Relaxed point defects in BiTlS2 (P63/mmc)

Each is one defect in a periodic cell, named by the atoms that it adds and removes. Nearby atoms may have rearranged, and its site needn't be the most stable one. Unless it was free, the lattice is the bulk crystal's, which may come from another functional.

One Bi vacancy (Bi17S36Tl18), relaxed in r2SCAN:
71
Lattice="-12.3138 0 0 6.1569 -10.6641 0 0 0 14.953" pbc="T T T"
Bi -4.013 -6.95 -0.001
Bi -6.19 -3.578 0.008
Bi -1.946 -3.369 -0.001
Bi -10.288 -3.481 0.054
Bi -8.31 -0.053 0.143
S -5.839 -8.904 0.846
S -6.203 -1.127 1.507
S -2.044 -8.257 1.619
S 2.126 -8.316 1.572
S -8.107 -4.8 1.562
S -4.153 -4.672 1.587
S 0 -4.677 1.634
S -2.19 -1.191 1.59
S -10.043 -1.329 1.788
Tl -4.149 -9.537 3.618
Tl -4.156 -2.327 3.624
Tl -0.019 -2.278 3.601
Tl 4.149 -9.533 3.747
Tl -2.063 -5.873 3.725
Tl 2.101 -5.907 3.672
Tl -8.061 -2.447 3.686
Tl 0.022 -9.482 3.763
Tl -6.129 -5.937 3.811
S -6.137 -8.316 5.913
S -2.062 -8.283 5.865
S 2.11 -8.334 5.868
S -8.126 -4.783 5.893
S -4.142 -4.72 5.926
S -0.019 -4.712 5.858
S -10.262 -1.151 5.852
S -2.113 -1.156 5.913
S -6.135 -1.146 5.974
Bi -0.011 -7.097 7.441
Bi -10.266 -3.533 7.439
Bi -2.059 -10.66 7.453
Bi 2.073 -10.657 7.512
Bi -6.144 -10.641 7.476
Bi -8.203 -7.113 7.498
Bi -4.11 -7.118 7.476
Bi -6.141 -3.558 7.51
Bi -2.043 -3.537 7.476
S -4.134 -9.472 9.038
S -2.017 -5.947 9.025
S 2.075 -5.885 8.977
S 0.055 -2.408 9.038
S 4.134 -9.462 9.099
S -0.08 -9.428 9.058
S -6.142 -5.927 9.086
S -4.072 -2.372 9.093
S -8.273 -2.34 9.083
Tl -2.077 -8.277 11.141
Tl -8.223 -4.722 11.188
Tl -4.055 -4.723 11.227
Tl -10.33 -1.173 11.204
Tl -6.185 -8.361 11.334
Tl 1.911 -8.204 11.265
Tl 0.062 -4.763 11.327
Tl -1.964 -1.155 11.35
Tl -6.166 -1.134 11.279
S 3.87 -9.361 13.163
S -6.13 -5.899 13.333
S -4.051 -2.338 13.317
S -0.104 -9.42 13.389
S -1.97 -5.932 13.364
S 2.125 -5.936 13.444
S 0.063 -2.492 13.361
S -8.266 -2.316 13.379
S -4.793 -9.508 14.105
Bi 4.109 -7.223 14.808
Bi 2.129 -10.65 14.897
Bi -0.004 -7.15 14.943
